Relaxed surfaces of Lu5S2Se6 (P4332)

Miller indices refer to the conventional cell with roughly a = 11.1 Å. A slab's termination, or an adsorbate's site, needn't be the most stable one. Unless it was free, the lattice is the bulk crystal's, which may come from another functional.

A (110) slab (40 Lu, 16 S and 48 Se atoms), relaxed in r2SCAN+rVV10:
104
Lattice="11.1243 0 0 0 15.7321 0 0 0 31.1336" pbc="T T F"
Se 9.66 0.765 7.249
Se 9.807 3.168 7.249
S 4.482 0.043 7.771
S 3.861 3.89 7.771
Lu 6.99 0.079 8.005
Lu 1.353 3.854 8.005
S 6.695 6.163 9.417
S 1.648 13.502 9.417
Lu 4.172 1.967 9.539
Se 1.398 5.893 9.648
Se 1.562 9.798 9.59
Se 6.781 9.867 9.59
Se 6.945 13.772 9.648
Lu 4.288 5.655 9.725
Lu 4.055 14.01 9.725
Se 1.378 1.89 9.758
Se 6.965 2.043 9.758
Lu 9.734 1.967 9.819
Lu 4.172 9.833 10.099
Lu 6.999 7.698 11.44
Lu 1.345 11.967 11.44
Se 9.765 7.834 11.601
Lu 1.366 7.917 11.623
Lu 6.977 11.748 11.623
Se 9.702 11.831 11.601
Se 9.723 0.028 11.652
Se 4.153 0.103 11.653
Se 4.19 3.83 11.653
Se 9.744 3.905 11.652
Se 4.14 7.688 11.656
Se 4.203 11.977 11.656
Lu 6.953 0.002 11.773
Lu 1.39 3.931 11.773
S 7.039 6.032 13.475
Se 6.949 9.765 13.483
Lu 9.734 9.833 13.542
Se 1.394 9.9 13.483
S 1.304 13.633 13.475
Se 1.334 5.951 13.606
Se 7.009 13.714 13.606
Se 6.935 1.922 13.715
Se 1.408 2.011 13.715
Lu 4.172 1.967 13.719
Lu 9.607 5.839 13.661
Lu 9.861 13.827 13.661
Lu 9.734 1.967 13.817
S 9.794 3.964 15.446
Lu 6.808 7.746 15.402
Lu 1.535 11.919 15.402
S 9.673 15.702 15.446
Se 9.665 7.872 15.535
Se 9.802 11.793 15.535
Se 4.24 0.006 15.598
Se 4.103 3.927 15.598
Lu 1.246 4.053 15.732
S 4.232 7.836 15.687
S 4.111 11.83 15.687
Lu 7.097 15.612 15.732
Lu 4.172 9.833 17.317
Se 6.971 9.788 17.419
Lu 9.734 9.833 17.415
Se 1.373 9.877 17.419
Se 6.896 5.848 17.528
Lu 4.045 5.96 17.472
Lu 4.298 13.705 17.472
Se 1.447 13.817 17.528
Lu 4.172 1.967 17.591
Se 6.957 1.899 17.65
Se 1.387 2.034 17.65
S 1.477 5.767 17.658
S 6.866 13.898 17.658
Lu 6.952 7.868 19.36
Lu 1.391 11.798 19.36
Lu 1.415 0.051 19.51
Lu 6.928 3.882 19.51
Se 4.203 3.965 19.532
Se 9.702 4.111 19.478
Se 4.182 7.894 19.482
Se 9.752 7.969 19.481
Se 9.715 11.696 19.481
Se 4.161 11.771 19.482
Se 9.765 15.554 19.478
Se 4.14 15.7 19.532
Lu 1.436 4.101 19.694
Lu 6.907 15.564 19.694
Lu 9.734 1.967 21.035
Lu 4.172 9.833 21.315
Lu 9.85 6.144 21.408
Se 1.403 9.756 21.376
Se 6.94 9.909 21.376
Lu 9.617 13.521 21.408
Se 1.219 1.932 21.543
Se 7.124 2.001 21.543
Se 6.96 5.906 21.486
Se 1.383 13.759 21.486
Lu 9.734 9.833 21.594
S 1.133 5.636 21.716
S 7.21 14.029 21.716
Lu 6.915 7.945 23.128
Lu 1.428 11.72 23.128
S 9.424 7.909 23.363
S 10.044 11.756 23.363
Se 4.245 8.631 23.885
Se 4.098 11.035 23.885

A (111) slab (40 Lu, 16 S and 48 Se atoms), relaxed in r2SCAN+rVV10 with the first 36 atoms held:
104
Lattice="15.7321 0 0 7.866 13.6244 0 0 0 28.0872" pbc="T T F"
Lu 11.718 2.131 12.422
Lu 3.852 2.411 12.422
Lu 13.766 5.677 12.422
Lu 8.028 9.083 12.422
Lu 15.732 9.083 12.422
Lu 19.665 9.083 12.422
Lu 13.766 12.489 12.422
Se 5.868 1.14 13.989
Se 11.811 4.512 13.989
Se 15.721 4.588 14.043
Se 13.797 7.913 14.045
Se 5.92 7.972 13.989
Se 17.713 7.992 14.045
Se 11.845 11.341 14.043
Se 15.686 11.343 14.045
Se 19.631 11.321 14.043
Se 13.745 1.108 14.063
Se 1.952 1.167 14.063
S 9.955 1.206 14.077
S 3.933 4.4 14.077
S 9.71 8.018 14.077
Se 7.9 11.35 14.063
S 7.866 4.541 14.177
Lu 9.752 3.359 15.501
Lu 5.9 3.499 15.501
Lu 7.947 6.766 15.501
Lu 0 0 15.633
Lu 3.933 0 15.633
Lu 11.638 0 15.633
Lu 13.766 3.406 15.633
Lu 2.047 3.546 15.633
Lu 9.913 10.078 15.633
Lu 5.9 10.218 15.633
Lu 15.813 6.859 15.765
Lu 13.766 10.125 15.765
Lu 17.618 10.265 15.765
Se 10.629 6.112 7.279
S 11.814 8.046 7.349
Se 7.835 2.637 7.526
Se 11.981 2.196 7.611
Se 5.981 5.598 7.638
S 17.962 5.866 7.582
Se 7.885 9.29 7.629
S 15.998 13.206 7.615
S 15.664 9.167 7.788
Se 0.162 0.071 7.852
Lu 9.894 1.146 9.043
Lu 17.462 7.786 9.079
Lu 6.152 7.883 9.146
Lu 6.367 0.998 9.185
Lu 11.807 4.407 9.192
Lu 3.797 4.771 9.179
Lu 13.757 8.132 9.185
Lu 9.887 8.188 9.178
Lu 15.876 11.288 9.284
Lu 13.719 1.042 9.435
Lu 7.726 4.517 9.428
Lu 7.851 11.359 9.431
Lu 1.596 0.867 10.017
Se 4.121 0.008 10.515
S 2.134 3.259 10.583
S 11.677 0.124 10.658
Se 5.794 3.279 10.672
Se 9.853 3.392 10.726
Se 11.901 6.755 10.706
Se 15.62 6.791 10.732
Se 19.681 6.981 10.65
Se 17.776 10.119 10.721
S 9.744 10.248 10.731
Se 13.749 10.303 10.739
Se 13.8 3.39 10.799
Se 8.051 6.842 10.767
Se 5.875 10.126 10.768
Se 15.855 13.592 11.02
S 23.226 13.424 11.156
Se 5.809 5.738 17.116
S 15.729 9.074 17.097
Se 3.926 2.312 17.24
Se 19.658 8.982 17.197
Se 9.798 12.498 17.245
Se 21.649 12.515 17.247
Se 13.833 12.597 17.227
Se 7.82 2.248 17.299
Se 11.753 2.294 17.266
Se 15.749 2.255 17.272
S 17.496 5.571 17.338
Se 13.758 5.733 17.276
Se 7.834 8.991 17.299
S 17.946 12.33 17.348
Se 9.773 5.63 17.44
S 11.816 9.401 17.359
Lu 11.884 4.538 18.711
Lu 15.663 4.472 18.659
Lu 7.609 4.552 18.67
Lu 19.834 11.204 18.692
Lu 11.842 11.606 18.707
Lu 5.75 1.253 18.829
Lu 5.846 7.94 18.828
Se 13.816 3.56 20.536
Se 21 9.798 20.597
Se 12.451 13.347 20.617
Se 6.028 3.574 20.71
Se 6.624 5.915 20.835
Se 12.392 5.333 21.212

A (100) slab (20 Lu, 8 S and 24 Se atoms), relaxed in r2SCAN+rVV10 with the first 26 atoms held:
52
Lattice="11.1243 0 0 0 11.1243 0 0 0 23.8116" pbc="T T F"
Lu 1.505 6.953 10.401
S 6.866 9.82 10.429
Se 4.154 1.344 10.517
Lu 1.391 1.391 10.515
Se 6.951 4.125 10.497
Se 1.392 4.154 10.469
Lu 9.734 4.172 10.515
Se 9.78 6.954 10.533
Lu 4.286 9.62 10.515
Se 1.437 9.752 10.513
Lu 6.953 1.276 10.629
Se 9.752 1.389 10.562
S 4.085 7.039 10.602
S 7.039 1.477 13.21
Lu 4.172 6.838 13.182
Se 1.372 6.951 13.25
Se 1.344 1.392 13.278
Lu 6.838 4.057 13.296
Se 9.687 4.19 13.298
Se 6.971 6.906 13.295
Lu 9.734 6.953 13.296
Lu 1.391 9.734 13.296
Se 4.173 9.687 13.314
Se 9.732 9.716 13.343
Lu 9.62 1.391 13.411
S 4.258 4.258 13.383
S 8.301 8.201 6.301
Se 4.245 4.025 7.184
Se 9.676 4.175 7.616
Se 6.928 6.965 7.649
Se 6.958 1.368 7.679
Se 1.396 1.487 7.731
Se 4.203 9.743 7.666
Lu 4.085 1.331 7.836
Lu 1.555 4.188 7.799
S 1.245 6.793 7.757
Lu 6.862 4.076 7.861
Lu 9.845 6.822 7.891
Lu 6.801 9.769 7.919
Lu 1.279 1.26 15.92
Lu 4.323 4.207 15.893
Lu 7.039 6.893 15.975
Lu 4.263 9.638 15.95
Lu 9.569 9.75 16.012
S 9.879 1.23 16.054
Se 6.922 4.181 16.146
Se 4.166 6.93 16.132
Se 9.729 7.049 16.08
Se 4.196 1.403 16.163
Se 1.449 9.737 16.196
Se 6.879 9.587 16.628
S 2.824 2.639 17.511

A (100) slab (40 Lu, 16 S and 48 Se atoms), relaxed in r2SCAN+rVV10 with the first 26 atoms held:
104
Lattice="11.1243 0 0 0 22.2485 0 0 0 26.5926" pbc="T T F"
S 7.039 1.477 13.21
Lu 4.172 6.838 13.182
Se 1.372 6.951 13.25
S 7.039 12.601 13.21
Lu 4.172 17.963 13.182
Se 1.372 18.075 13.25
Se 1.344 1.392 13.278
Lu 6.838 4.057 13.296
Se 9.687 4.19 13.298
Se 6.971 6.906 13.295
Lu 9.734 6.953 13.296
Lu 1.391 9.734 13.296
Se 4.173 9.687 13.314
Se 9.732 9.716 13.343
Se 1.344 12.517 13.278
Lu 6.838 15.182 13.296
Se 9.687 15.314 13.298
Se 6.971 18.03 13.295
Lu 9.734 18.077 13.296
Se 4.173 20.811 13.314
Se 9.732 20.84 13.343
Lu 1.391 20.858 13.296
Lu 9.62 1.391 13.411
S 4.258 4.258 13.383
Lu 9.62 12.515 13.411
S 4.258 15.382 13.383
Se 6.998 6.926 7.222
Se 4.125 4.389 7.36
S 9.345 9.66 7.473
Se 1.51 1.523 7.622
Se 6.818 1.578 7.693
Se 9.66 4.321 7.68
Lu 1.37 4.311 7.813
S 1.214 6.891 7.791
Lu 4.163 1.828 7.923
Lu 6.844 4.321 7.899
Lu 9.754 7.171 7.869
Se 4.385 10.723 7.972
Lu 6.97 9.418 8.08
Se 4.281 12.403 9.698
S 6.658 21.046 9.923
Se 1.259 15.258 9.968
Lu 1.348 1.353 10.351
Lu 1.484 7.032 10.395
Lu 6.948 1.254 10.537
Se 1.378 4.18 10.49
Se 6.912 4.168 10.536
Lu 9.708 4.185 10.518
Se 1.492 9.857 10.497
Se 9.786 12.523 10.501
Se 6.964 15.151 10.466
Se 9.815 18.058 10.54
Se 1.459 20.829 10.478
Se 4.103 1.371 10.57
Se 9.747 1.4 10.583
Se 9.758 7.001 10.554
S 4.086 7.079 10.594
Lu 4.297 9.624 10.58
S 6.906 9.841 10.553
Lu 1.39 12.635 10.635
Lu 9.675 15.35 10.607
Lu 1.419 17.947 10.574
S 4.014 18.187 10.594
Lu 4.281 20.759 10.636
Lu 7.031 12.453 10.723
Lu 1.24 1.314 15.881
Lu 4.295 4.418 15.873
Lu 4.289 9.788 15.931
Lu 3.995 15.266 15.939
Lu 7.056 6.934 15.982
Lu 9.645 9.756 16.029
S 9.789 12.337 16.004
Lu 6.96 17.955 16.025
Lu 4.154 20.658 15.999
Se 6.911 20.865 16.049
S 9.897 1.334 16.07
Se 4.161 7.024 16.122
Se 9.73 7.014 16.08
Se 1.454 9.775 16.127
S 1.419 15.193 16.105
Se 6.886 15.225 16.116
Se 4.162 18.053 16.056
Se 9.739 18.157 16.072
Se 6.842 4.164 16.18
Lu 1.235 12.582 16.243
Se 1.448 20.935 16.161
Lu 9.715 20.957 16.172
Se 4.147 12.484 16.252
Se 6.91 9.57 16.656
Se 4.797 1.07 17.068
S 3.077 2.549 17.366
Lu 1.221 15.483 18.626
Lu 6.987 20.599 18.689
Se 4.354 21.651 18.715
Lu 6.996 15.165 18.799
Se 4.115 15.548 18.806
Lu 9.864 18.131 18.776
S 9.466 20.804 18.813
Lu 4.06 12.916 18.913
Se 6.917 18.02 18.93
Se 1.399 12.714 19.053
S 1.17 17.959 19.179
Se 9.632 15.456 19.252
Se 6.523 12.761 19.808
